Relaxed structures from a DFT study of Sn(NMe2)4 adsorbed on bare Ru(0001)

They can include metastable forms and reference structures, such as a clean host or a free molecule. Learned potentials proposed many of the starting structures, and made any amorphous part.

A slab (C8H24N4Ru64Sn), relaxed in r2SCAN+rVV10 with the first 32 atoms held:
101
Lattice="10.788 0 0 -5.394 9.3427 0 0 0 30" pbc="T T F"
Ru 0 1.557 5
Ru 2.697 1.557 5
Ru 5.394 1.557 5
Ru 8.091 1.557 5
Ru -1.349 3.893 5
Ru 1.349 3.893 5
Ru 4.045 3.893 5
Ru 6.743 3.893 5
Ru -2.697 6.229 5
Ru 0 6.229 5
Ru 2.697 6.229 5
Ru 5.394 6.229 5
Ru -4.045 8.564 5
Ru -1.349 8.564 5
Ru 1.349 8.564 5
Ru 4.045 8.564 5
Ru 1.349 0.779 7.126
Ru 4.045 0.779 7.126
Ru 6.743 0.779 7.126
Ru 9.44 0.779 7.126
Ru 0 3.114 7.126
Ru 2.697 3.114 7.126
Ru 5.394 3.114 7.126
Ru 8.091 3.114 7.126
Ru -1.349 5.45 7.126
Ru 1.349 5.45 7.126
Ru 4.045 5.45 7.126
Ru 6.743 5.45 7.126
Ru -2.697 7.786 7.126
Ru 0 7.786 7.126
Ru 2.697 7.786 7.126
Ru 5.394 7.786 7.126
Ru 0.007 1.547 9.232
Ru 5.399 1.549 9.248
Ru 8.092 1.542 9.241
Ru -1.344 3.885 9.246
Ru 4.049 3.886 9.242
Ru 6.755 3.895 9.248
Ru -2.688 6.219 9.232
Ru 0.007 6.23 9.239
Ru 2.704 6.225 9.239
Ru 5.406 6.213 9.241
Ru -4.037 8.571 9.234
Ru 1.348 8.565 9.249
Ru 4.044 8.561 9.245
Ru 2.705 1.535 9.264
Ru 1.369 3.888 9.254
Ru -1.331 8.566 9.274
Ru 6.771 0.788 11.284
Ru 9.472 0.77 11.339
Ru 0.005 3.147 11.268
Ru 2.707 3.136 11.287
Ru 8.077 3.12 11.274
Ru 5.42 3.151 11.278
Ru -1.372 5.432 11.274
Ru 1.387 5.442 11.271
Ru 4.046 5.438 11.291
Ru 6.756 5.434 11.296
Ru 5.391 7.734 11.27
Ru -2.721 7.76 11.305
Ru 2.709 7.769 11.276
Ru 1.255 0.784 11.364
Ru 4.085 0.861 11.391
Ru 0.077 7.725 11.404
N -0.125 0.819 13.085
H -0.026 2.955 13.363
H 5.303 8.053 13.456
N 4.143 1.105 13.628
N 0.18 7.431 13.623
Sn -1.813 8.35 13.625
H 6.261 1.209 13.692
H -0.952 5.625 13.713
H 3.069 2.927 13.81
H 0.811 5.408 13.805
H 2.092 1.445 13.905
C -0.303 2.023 13.9
H 5.433 2.75 13.876
H 1.667 8.911 13.922
C 5.199 9.015 13.99
C 5.382 1.678 14.137
C -0.024 6.064 14.111
H 2.23 7.25 14.06
C 3.043 1.887 14.19
H 9.442 2.132 14.221
C 1.388 7.926 14.284
H 4.232 8.988 14.51
H -4.78 9.055 14.734
H 0.338 1.997 14.792
H 6.937 6.648 14.97
H 5.45 1.599 15.233
H -0.085 6.049 15.21
H 3.109 1.928 15.288
H 1.259 7.958 15.376
N -2.468 8.112 15.567
C -3.268 6.938 15.849
H -2.662 6.064 16.146
H -0.98 9.329 16.404
H -3.971 7.137 16.671
C -1.59 8.46 16.661
H -0.908 7.641 16.952
H -2.174 8.721 17.556

A slab (C8H24N4Ru64Sn), relaxed in r2SCAN+rVV10 with the first 32 atoms held:
101
Lattice="10.788 0 0 -5.394 9.3427 0 0 0 30" pbc="T T F"
Ru 0 1.557 5
Ru 2.697 1.557 5
Ru 5.394 1.557 5
Ru 8.091 1.557 5
Ru -1.349 3.893 5
Ru 1.349 3.893 5
Ru 4.045 3.893 5
Ru 6.743 3.893 5
Ru -2.697 6.229 5
Ru 0 6.229 5
Ru 2.697 6.229 5
Ru 5.394 6.229 5
Ru -4.045 8.564 5
Ru -1.349 8.564 5
Ru 1.349 8.564 5
Ru 4.045 8.564 5
Ru 1.349 0.779 7.126
Ru 4.045 0.779 7.126
Ru 6.743 0.779 7.126
Ru 9.44 0.779 7.126
Ru 0 3.114 7.126
Ru 2.697 3.114 7.126
Ru 5.394 3.114 7.126
Ru 8.091 3.114 7.126
Ru -1.349 5.45 7.126
Ru 1.349 5.45 7.126
Ru 4.045 5.45 7.126
Ru 6.743 5.45 7.126
Ru -2.697 7.786 7.126
Ru 0 7.786 7.126
Ru 2.697 7.786 7.126
Ru 5.394 7.786 7.126
Ru 2.707 1.554 9.249
Ru 4.054 3.891 9.239
Ru 6.748 3.884 9.239
Ru -2.69 6.23 9.234
Ru 2.711 6.222 9.242
Ru 5.4 6.224 9.235
Ru -4.034 8.556 9.235
Ru -1.342 8.56 9.248
Ru 4.049 8.563 9.24
Ru 5.404 1.549 9.259
Ru 0.009 1.557 9.254
Ru 8.099 1.551 9.251
Ru -1.338 3.888 9.255
Ru 1.358 3.89 9.251
Ru 0.012 6.222 9.251
Ru 1.353 8.561 9.265
Ru 1.334 0.793 11.285
Ru 4.076 0.801 11.292
Ru 6.759 0.784 11.302
Ru 9.44 0.783 11.299
Ru 0.001 3.115 11.301
Ru 2.683 3.101 11.287
Ru 5.415 3.106 11.287
Ru 8.097 3.108 11.299
Ru -1.345 5.418 11.286
Ru 1.342 5.438 11.292
Ru 6.758 5.444 11.286
Ru 0.029 7.789 11.295
Ru 2.709 7.805 11.289
Ru 5.394 7.789 11.287
Ru 4.041 5.435 11.373
Ru -2.675 7.805 11.361
N 3.993 5.389 13.501
H -0.438 7.589 13.494
N -2.555 7.878 13.484
H 1.888 5.696 13.625
H 1.97 0.445 13.713
H 3.756 0.451 13.658
H 4.86 3.474 13.713
H -1.436 6.106 13.708
Sn 6.107 6.627 13.711
H -0.132 0.285 13.831
H 3.079 3.485 13.768
H 2.895 7.172 13.758
H 6.957 3.625 13.875
C -1.383 7.178 13.95
C 2.848 6.106 14.024
C -2.534 9.226 14.014
C 3.993 4.048 14.06
H 8.472 3.972 14.704
H 3.77 9.3 14.709
C 7.372 4.001 14.815
C 4.872 9.274 14.791
H -1.248 7.282 15.035
N 6.876 5.319 15.125
H 2.789 6.024 15.118
N 5.379 7.964 15.118
H -2.494 9.222 15.114
H 4.029 4.079 15.159
H -0.237 0.665 15.561
H 7.109 3.287 15.61
H -2.161 5.7 16.261
C -3.249 5.862 16.291
C 4.76 7.454 16.323
H 3.671 7.615 16.328
H 4.951 6.387 16.444
H -3.436 6.933 16.389
H 7.173 5.374 17.209
H 5.159 7.968 17.212

A slab (C8H24N4Ru64Sn), relaxed in r2SCAN+rVV10 with the first 32 atoms held:
101
Lattice="10.788 0 0 -5.394 9.3427 0 0 0 30" pbc="T T F"
Ru 0 1.557 5
Ru 2.697 1.557 5
Ru 5.394 1.557 5
Ru 8.091 1.557 5
Ru -1.349 3.893 5
Ru 1.349 3.893 5
Ru 4.045 3.893 5
Ru 6.743 3.893 5
Ru -2.697 6.229 5
Ru 0 6.229 5
Ru 2.697 6.229 5
Ru 5.394 6.229 5
Ru -4.045 8.564 5
Ru -1.349 8.564 5
Ru 1.349 8.564 5
Ru 4.045 8.564 5
Ru 1.349 0.779 7.126
Ru 4.045 0.779 7.126
Ru 6.743 0.779 7.126
Ru 9.44 0.779 7.126
Ru 0 3.114 7.126
Ru 2.697 3.114 7.126
Ru 5.394 3.114 7.126
Ru 8.091 3.114 7.126
Ru -1.349 5.45 7.126
Ru 1.349 5.45 7.126
Ru 4.045 5.45 7.126
Ru 6.743 5.45 7.126
Ru -2.697 7.786 7.126
Ru 0 7.786 7.126
Ru 2.697 7.786 7.126
Ru 5.394 7.786 7.126
Ru -0.008 1.559 9.248
Ru 2.715 1.558 9.249
Ru -1.348 3.887 9.249
Ru 4.052 3.892 9.245
Ru 6.754 3.878 9.246
Ru -2.68 6.226 9.23
Ru 0.012 6.224 9.243
Ru 5.394 6.233 9.218
Ru -4.038 8.549 9.238
Ru -1.338 8.564 9.249
Ru 4.064 8.568 9.237
Ru 5.404 1.548 9.252
Ru 8.11 1.56 9.263
Ru 1.354 3.883 9.255
Ru 2.7 6.211 9.251
Ru 1.349 8.566 9.26
Ru 1.39 0.799 11.273
Ru 4.066 0.776 11.296
Ru 6.724 0.769 11.294
Ru 0.018 3.122 11.296
Ru 2.71 3.128 11.3
Ru 5.372 3.092 11.289
Ru 1.34 5.431 11.29
Ru 4.036 5.429 11.281
Ru -1.329 5.474 11.281
Ru 6.737 5.473 11.276
Ru -2.673 7.78 11.291
Ru -0.012 7.782 11.295
Ru 2.667 7.75 11.281
Ru 5.375 7.824 11.342
Ru 9.472 0.704 11.361
Ru 8.097 3.113 11.39
N 4.713 8.866 13.072
H 2.794 7.886 13.335
H 1.152 0.56 13.471
N 8.128 3.215 13.59
H -0.55 2.947 13.705
H -2.564 7.629 13.745
H 6.81 1.573 13.817
H -1.1 4.635 13.814
Sn 6.725 4.945 13.791
C 3.743 8.116 13.872
C 0.338 0.027 13.995
H 4.928 2.457 13.96
C -1.348 3.608 14.103
H 8.507 1.232 14.157
H 4.166 7.165 14.213
C 7.722 1.981 14.266
H 3.541 3.5 14.266
H -1.196 6.949 14.634
H -4.601 8.543 14.554
H -0.103 0.738 14.708
C 4.473 3.106 14.717
C -2.258 7.242 14.731
H 3.424 8.69 14.753
N 5.379 4.145 15.147
H -1.314 3.54 15.2
N -3.12 6.172 15.154
H 7.53 2.161 15.333
H -2.301 8.09 15.433
H 4.184 2.47 15.567
H 3.749 5.412 15.675
C 4.715 5.049 16.067
H 5.342 5.915 16.286
H -1.693 5.403 16.529
C -2.76 5.671 16.463
H 7.439 4.787 16.714
H 4.5 4.534 17.014
H -2.944 6.431 17.239

A slab (C8H24N4Ru64Sn), relaxed in r2SCAN+rVV10 with the first 32 atoms held:
101
Lattice="10.788 0 0 -5.394 9.3427 0 0 0 30" pbc="T T F"
Ru 0 1.557 5
Ru 2.697 1.557 5
Ru 5.394 1.557 5
Ru 8.091 1.557 5
Ru -1.349 3.893 5
Ru 1.349 3.893 5
Ru 4.045 3.893 5
Ru 6.743 3.893 5
Ru -2.697 6.229 5
Ru 0 6.229 5
Ru 2.697 6.229 5
Ru 5.394 6.229 5
Ru -4.045 8.564 5
Ru -1.349 8.564 5
Ru 1.349 8.564 5
Ru 4.045 8.564 5
Ru 1.349 0.779 7.126
Ru 4.045 0.779 7.126
Ru 6.743 0.779 7.126
Ru 9.44 0.779 7.126
Ru 0 3.114 7.126
Ru 2.697 3.114 7.126
Ru 5.394 3.114 7.126
Ru 8.091 3.114 7.126
Ru -1.349 5.45 7.126
Ru 1.349 5.45 7.126
Ru 4.045 5.45 7.126
Ru 6.743 5.45 7.126
Ru -2.697 7.786 7.126
Ru 0 7.786 7.126
Ru 2.697 7.786 7.126
Ru 5.394 7.786 7.126
Ru 0.027 1.555 9.245
Ru 5.4 1.562 9.248
Ru 8.085 1.56 9.245
Ru 1.358 3.892 9.243
Ru 6.753 3.893 9.243
Ru -2.692 6.221 9.248
Ru 0.01 6.227 9.249
Ru 2.711 6.222 9.241
Ru 5.385 6.216 9.237
Ru 4.056 8.546 9.233
Ru -4.046 8.567 9.231
Ru -1.341 8.553 9.228
Ru 1.355 8.564 9.244
Ru 2.69 1.567 9.271
Ru -1.336 3.884 9.258
Ru 4.055 3.876 9.269
Ru 4.06 0.746 11.303
Ru 6.746 0.741 11.282
Ru 9.411 0.793 11.256
Ru -0.015 3.135 11.289
Ru 8.125 3.139 11.275
Ru -1.337 5.444 11.29
Ru 1.325 5.487 11.279
Ru 4.054 5.485 11.284
Ru 6.763 5.463 11.272
Ru -2.659 7.764 11.274
Ru 0.021 7.786 11.289
Ru 2.684 7.776 11.28
Ru 5.411 7.808 11.341
Ru 1.3 0.706 11.37
Ru 5.501 3.145 11.392
Ru 2.632 3.172 11.387
N -4.834 8.87 13.087
H 9.542 0.658 13.379
H -2.983 7.845 13.441
Sn 4.02 1.828 13.621
N 5.807 3.097 13.614
N 2.472 3.351 13.62
H 6.812 1.216 13.701
H 3.439 5.238 13.674
H 7.875 2.638 13.809
H 0.36 3.326 13.81
H 1.159 1.742 13.899
H 5.271 5.128 13.904
H 1.689 5.291 13.857
C 4.833 9.313 13.917
H 6.988 4.781 14.049
C -3.864 8.237 13.981
C 6.889 2.238 14.105
C 2.592 4.713 14.122
C 1.25 2.786 14.187
C 5.981 4.392 14.272
H 4.233 8.459 14.254
H 6.471 7.387 14.508
H -3.487 8.959 14.719
H -0.21 0.525 14.799
H -0.93 8.548 14.954
H 6.865 2.172 15.204
H 2.694 4.739 15.217
H 1.251 2.861 15.284
H 5.885 4.302 15.364
N 3.9 1.136 15.56
C -0.885 9.193 15.837
H 0.174 9.272 16.136
H 3.594 3.029 16.408
C 4.037 2.062 16.66
H -1.415 8.683 16.655
H 5.086 2.239 16.955
H 3.515 1.683 17.551

A slab (C8H24N4Ru64Sn), relaxed in rev-vdW-DF2 with the first 32 atoms held:
101
Lattice="10.8452 0 0 -5.4226 9.3922 0 0 0 30.159" pbc="T T F"
Ru 0 1.565 5.027
Ru 2.711 1.565 5.027
Ru 5.423 1.565 5.027
Ru 8.134 1.565 5.027
Ru -1.356 3.914 5.027
Ru 1.356 3.914 5.027
Ru 4.066 3.914 5.027
Ru 6.779 3.914 5.027
Ru -2.711 6.262 5.027
Ru 0 6.262 5.027
Ru 2.711 6.262 5.027
Ru 5.423 6.262 5.027
Ru -4.066 8.609 5.027
Ru -1.356 8.609 5.027
Ru 1.356 8.609 5.027
Ru 4.066 8.609 5.027
Ru 1.356 0.783 7.164
Ru 4.066 0.783 7.164
Ru 6.779 0.783 7.164
Ru 9.49 0.783 7.164
Ru 0 3.131 7.164
Ru 2.711 3.131 7.164
Ru 5.423 3.131 7.164
Ru 8.134 3.131 7.164
Ru -1.356 5.479 7.164
Ru 1.356 5.479 7.164
Ru 4.066 5.479 7.164
Ru 6.779 5.479 7.164
Ru -2.711 7.827 7.164
Ru 0 7.827 7.164
Ru 2.711 7.827 7.164
Ru 5.423 7.827 7.164
Ru 0.008 1.565 9.299
Ru 2.718 1.562 9.295
Ru 5.431 1.56 9.303
Ru 8.141 1.56 9.296
Ru -1.347 3.91 9.3
Ru 1.363 3.912 9.295
Ru 4.074 3.913 9.288
Ru 6.783 3.908 9.287
Ru -2.706 6.265 9.286
Ru 0.009 6.256 9.297
Ru 2.724 6.255 9.292
Ru 5.426 6.257 9.285
Ru -4.056 8.602 9.286
Ru -1.351 8.606 9.296
Ru 1.359 8.607 9.31
Ru 4.071 8.607 9.29
Ru 1.34 0.798 11.346
Ru 4.098 0.809 11.349
Ru 2.694 3.113 11.347
Ru 5.442 3.121 11.347
Ru -1.352 5.447 11.348
Ru 2.72 7.849 11.349
Ru 6.792 0.789 11.361
Ru 9.49 0.789 11.357
Ru 0.001 3.132 11.361
Ru 8.139 3.125 11.357
Ru 1.342 5.467 11.351
Ru 4.053 5.459 11.445
Ru 6.791 5.473 11.354
Ru 0.031 7.833 11.352
Ru 5.421 7.832 11.355
Ru -2.687 7.851 11.432
N 3.974 5.41 13.569
H -0.448 7.61 13.603
N -2.568 7.918 13.562
H 1.865 5.744 13.685
H 1.983 0.444 13.802
H 3.779 0.439 13.791
H 4.839 3.488 13.809
H -1.462 6.123 13.782
Sn 6.141 6.662 13.805
H 2.894 7.22 13.807
H -0.13 0.268 13.934
H 3.047 3.507 13.857
H 6.948 3.647 13.954
C -1.406 7.198 14.044
C 3.969 4.074 14.149
C 2.837 6.149 14.087
C -2.554 9.261 14.121
H 8.474 3.957 14.807
H 3.792 9.348 14.831
C 7.366 4.003 14.91
C 4.904 9.314 14.906
H -1.293 7.288 15.142
N 6.888 5.327 15.24
H 2.773 6.076 15.19
N 5.404 8.001 15.242
H -2.544 9.233 15.23
H 3.998 4.123 15.257
H -0.223 0.666 15.675
H 7.082 3.275 15.698
H -2.189 5.695 16.375
C -3.286 5.854 16.413
C 4.767 7.483 16.438
H 3.667 7.637 16.427
H -3.478 6.93 16.533
H 4.965 6.409 16.563
H 7.198 5.344 17.331
H 5.15 8.005 17.34

A slab (C8H24N4Ru64Sn), relaxed in vdW-DF2 with the first 32 atoms held:
101
Lattice="11.1785 0 0 -5.5893 9.6809 0 0 0 31.086" pbc="T T F"
Ru 0 1.613 5.181
Ru 2.795 1.613 5.181
Ru 5.589 1.613 5.181
Ru 8.384 1.613 5.181
Ru -1.398 4.034 5.181
Ru 1.398 4.034 5.181
Ru 4.191 4.034 5.181
Ru 6.987 4.034 5.181
Ru -2.795 6.455 5.181
Ru 0 6.455 5.181
Ru 2.795 6.455 5.181
Ru 5.589 6.455 5.181
Ru -4.191 8.874 5.181
Ru -1.398 8.874 5.181
Ru 1.398 8.874 5.181
Ru 4.191 8.874 5.181
Ru 1.398 0.807 7.384
Ru 4.191 0.807 7.384
Ru 6.987 0.807 7.384
Ru 9.782 0.807 7.384
Ru 0 3.227 7.384
Ru 2.795 3.227 7.384
Ru 5.589 3.227 7.384
Ru 8.384 3.227 7.384
Ru -1.398 5.647 7.384
Ru 1.398 5.647 7.384
Ru 4.191 5.647 7.384
Ru 6.987 5.647 7.384
Ru -2.795 8.068 7.384
Ru 0 8.068 7.384
Ru 2.795 8.068 7.384
Ru 5.589 8.068 7.384
Ru 0.009 1.611 9.574
Ru 2.8 1.586 9.575
Ru 5.597 1.618 9.583
Ru 8.391 1.611 9.572
Ru -1.388 4.032 9.578
Ru 1.392 4.039 9.569
Ru 4.206 4.043 9.575
Ru 6.994 4.03 9.582
Ru 0.003 6.44 9.568
Ru 2.803 6.442 9.569
Ru 5.59 6.435 9.587
Ru -2.795 6.464 9.594
Ru -4.178 8.859 9.591
Ru -1.39 8.863 9.587
Ru 1.4 8.869 9.582
Ru 4.201 8.874 9.57
Ru 1.384 0.821 11.681
Ru 4.234 0.815 11.684
Ru 6.988 0.822 11.695
Ru 9.783 0.831 11.691
Ru -0.015 3.22 11.693
Ru 2.793 3.156 11.652
Ru 5.615 3.225 11.695
Ru 8.392 3.219 11.701
Ru -1.393 5.615 11.687
Ru 6.988 5.609 11.702
Ru 0.031 8.064 11.676
Ru 2.804 8.131 11.677
Ru 5.588 8.055 11.74
Ru 1.441 5.641 11.776
Ru 4.118 5.63 11.81
Ru -2.72 8.096 11.845
N 2.699 5.581 13.582
H 2.753 3.441 13.876
H 2.706 7.701 13.971
N -2.626 8.142 14.157
H 2.948 0.588 14.346
H 5.849 4.646 14.438
H -2.209 6.059 14.408
Sn 6.277 7.787 14.371
C 2.643 4.372 14.451
C 2.622 6.747 14.505
H -0.783 7.112 14.488
H -1.058 9.524 14.616
H 10.395 1.239 14.7
H 0.987 1.26 14.694
C -1.843 7.025 14.761
C -2.137 9.406 14.78
H 1.68 4.318 14.976
H 1.66 6.753 15.037
H 3.453 4.391 15.188
H 3.432 6.698 15.242
C 0.117 1.027 15.31
H 7.322 4.42 15.397
C 6.287 4.806 15.427
N 6.208 6.218 15.812
N 5.758 9.33 15.812
H -1.914 7.049 15.855
H -2.327 9.401 15.862
H 5.734 4.184 16.148
H 3.615 9.262 16.08
H 0.106 1.73 16.156
C 4.555 9.06 16.624
H 4.54 8.026 16.966
C 6.795 6.438 17.144
H -3.368 6.017 17.228
H 6.845 7.502 17.377
H 10.149 0.033 17.507
H 6.181 5.945 17.913

A slab (C8H24N4Ru64Sn), relaxed in rev-vdW-DF2 with the first 32 atoms held:
101
Lattice="10.8452 0 0 -5.4226 9.3922 0 0 0 30.159" pbc="T T F"
Ru 0 1.565 5.027
Ru 2.711 1.565 5.027
Ru 5.423 1.565 5.027
Ru 8.134 1.565 5.027
Ru -1.356 3.914 5.027
Ru 1.356 3.914 5.027
Ru 4.066 3.914 5.027
Ru 6.779 3.914 5.027
Ru -2.711 6.262 5.027
Ru 0 6.262 5.027
Ru 2.711 6.262 5.027
Ru 5.423 6.262 5.027
Ru -4.066 8.609 5.027
Ru -1.356 8.609 5.027
Ru 1.356 8.609 5.027
Ru 4.066 8.609 5.027
Ru 1.356 0.783 7.164
Ru 4.066 0.783 7.164
Ru 6.779 0.783 7.164
Ru 9.49 0.783 7.164
Ru 0 3.131 7.164
Ru 2.711 3.131 7.164
Ru 5.423 3.131 7.164
Ru 8.134 3.131 7.164
Ru -1.356 5.479 7.164
Ru 1.356 5.479 7.164
Ru 4.066 5.479 7.164
Ru 6.779 5.479 7.164
Ru -2.711 7.827 7.164
Ru 0 7.827 7.164
Ru 2.711 7.827 7.164
Ru 5.423 7.827 7.164
Ru 0.026 1.564 9.292
Ru 2.702 1.575 9.323
Ru 5.428 1.572 9.298
Ru 8.127 1.568 9.291
Ru -1.344 3.905 9.303
Ru 1.364 3.912 9.292
Ru 4.076 3.896 9.32
Ru 6.786 3.915 9.291
Ru -2.708 6.256 9.294
Ru 0.009 6.262 9.294
Ru 2.724 6.255 9.287
Ru 5.413 6.25 9.284
Ru -4.067 8.613 9.28
Ru -1.35 8.6 9.277
Ru 1.362 8.61 9.29
Ru 4.076 8.593 9.281
Ru 6.785 0.745 11.342
Ru 9.456 0.8 11.314
Ru -0.018 3.149 11.348
Ru 8.17 3.155 11.333
Ru -1.345 5.475 11.349
Ru 1.331 5.517 11.338
Ru 4.076 5.514 11.346
Ru 6.796 5.493 11.332
Ru -2.67 7.802 11.334
Ru 0.019 7.827 11.349
Ru 2.699 7.816 11.342
Ru 1.305 0.708 11.438
Ru 4.079 0.753 11.366
Ru 5.44 7.848 11.403
Ru 2.643 3.19 11.455
Ru 5.532 3.162 11.461
N -4.861 8.904 13.16
H 9.579 0.626 13.446
H -2.995 7.885 13.507
Sn 4.034 1.816 13.716
N 5.844 3.101 13.689
N 2.478 3.366 13.694
H 6.85 1.211 13.767
H 3.471 5.25 13.755
H 7.92 2.642 13.892
H 0.356 3.363 13.883
H 1.144 1.759 13.959
H 5.298 5.139 13.987
H 1.712 5.319 13.96
C 4.859 9.346 13.996
C -3.884 8.272 14.056
C 6.926 2.237 14.183
C 2.618 4.727 14.212
H 7.026 4.788 14.161
C 1.247 2.807 14.259
C 6.008 4.396 14.363
H 4.268 8.482 14.35
H 6.509 7.41 14.584
H -3.509 8.999 14.803
H -0.211 0.527 14.875
H -0.914 8.583 15.063
H 6.895 2.163 15.29
H 2.734 4.738 15.315
H 1.249 2.874 15.366
H 5.891 4.293 15.461
N 3.9 1.118 15.678
C -0.881 9.235 15.952
H 0.185 9.337 16.251
H 3.542 3.01 16.536
C 4.016 2.048 16.783
H -1.401 8.71 16.778
H 5.069 2.253 17.081
H 3.504 1.648 17.681

A slab (C8H24N4Ru64Sn), relaxed in vdW-DF2 with the first 32 atoms held:
101
Lattice="11.1785 0 0 -5.5893 9.6809 0 0 0 31.086" pbc="T T F"
Ru 0 1.613 5.181
Ru 2.795 1.613 5.181
Ru 5.589 1.613 5.181
Ru 8.384 1.613 5.181
Ru -1.398 4.034 5.181
Ru 1.398 4.034 5.181
Ru 4.191 4.034 5.181
Ru 6.987 4.034 5.181
Ru -2.795 6.455 5.181
Ru 0 6.455 5.181
Ru 2.795 6.455 5.181
Ru 5.589 6.455 5.181
Ru -4.191 8.874 5.181
Ru -1.398 8.874 5.181
Ru 1.398 8.874 5.181
Ru 4.191 8.874 5.181
Ru 1.398 0.807 7.384
Ru 4.191 0.807 7.384
Ru 6.987 0.807 7.384
Ru 9.782 0.807 7.384
Ru 0 3.227 7.384
Ru 2.795 3.227 7.384
Ru 5.589 3.227 7.384
Ru 8.384 3.227 7.384
Ru -1.398 5.647 7.384
Ru 1.398 5.647 7.384
Ru 4.191 5.647 7.384
Ru 6.987 5.647 7.384
Ru -2.795 8.068 7.384
Ru 0 8.068 7.384
Ru 2.795 8.068 7.384
Ru 5.589 8.068 7.384
Ru 0.03 1.61 9.574
Ru 2.781 1.627 9.629
Ru 5.589 1.625 9.59
Ru 8.37 1.62 9.567
Ru -1.383 4.025 9.581
Ru 1.409 4.032 9.579
Ru 4.202 4.009 9.619
Ru 6.991 4.037 9.576
Ru -2.791 6.449 9.573
Ru 2.808 6.446 9.57
Ru 5.577 6.446 9.568
Ru 0.008 6.457 9.575
Ru -4.194 8.876 9.569
Ru -1.39 8.871 9.563
Ru 1.403 8.873 9.57
Ru 4.203 8.855 9.565
Ru 9.734 0.839 11.641
Ru 4.205 0.781 11.738
Ru 6.998 0.759 11.675
Ru -0.02 3.241 11.684
Ru 8.428 3.255 11.67
Ru -1.384 5.64 11.688
Ru 1.371 5.689 11.679
Ru 4.199 5.686 11.69
Ru 7.002 5.668 11.669
Ru -2.737 8.036 11.665
Ru 0.023 8.07 11.691
Ru 2.784 8.051 11.686
Ru 1.335 0.714 11.798
Ru 2.711 3.295 11.829
Ru 5.725 3.26 11.833
Ru 5.607 8.082 11.774
N -5.026 9.128 13.616
H 9.906 0.528 13.93
H -3.163 8.112 13.974
Sn 4.179 1.822 14.21
N 6.029 3.156 14.183
N 2.574 3.407 14.186
H 7.087 1.288 14.283
H 3.569 5.294 14.29
H 1.199 1.814 14.449
H 8.114 2.724 14.447
H 0.457 3.422 14.489
H 5.445 5.188 14.493
C -4.039 8.479 14.522
C 5.026 9.577 14.48
H 1.837 5.359 14.592
C 7.134 2.298 14.705
H 7.159 4.872 14.731
C 1.338 2.835 14.788
C 2.746 4.765 14.764
C 6.15 4.464 14.883
H 4.468 8.715 14.867
H 6.686 7.617 15.032
H -0.196 0.481 15.334
H -3.685 9.189 15.28
H -1.04 8.83 15.639
H 7.076 2.218 15.8
H 2.921 4.722 15.848
H 1.399 2.841 15.885
H 5.992 4.35 15.965
N 4.019 1.114 16.232
C -0.933 9.494 16.5
H 0.143 9.575 16.733
H 3.747 3.017 17.117
C 4.216 2.057 17.341
H -1.417 9.011 17.361
H 5.279 2.242 17.577
H 3.748 1.664 18.255
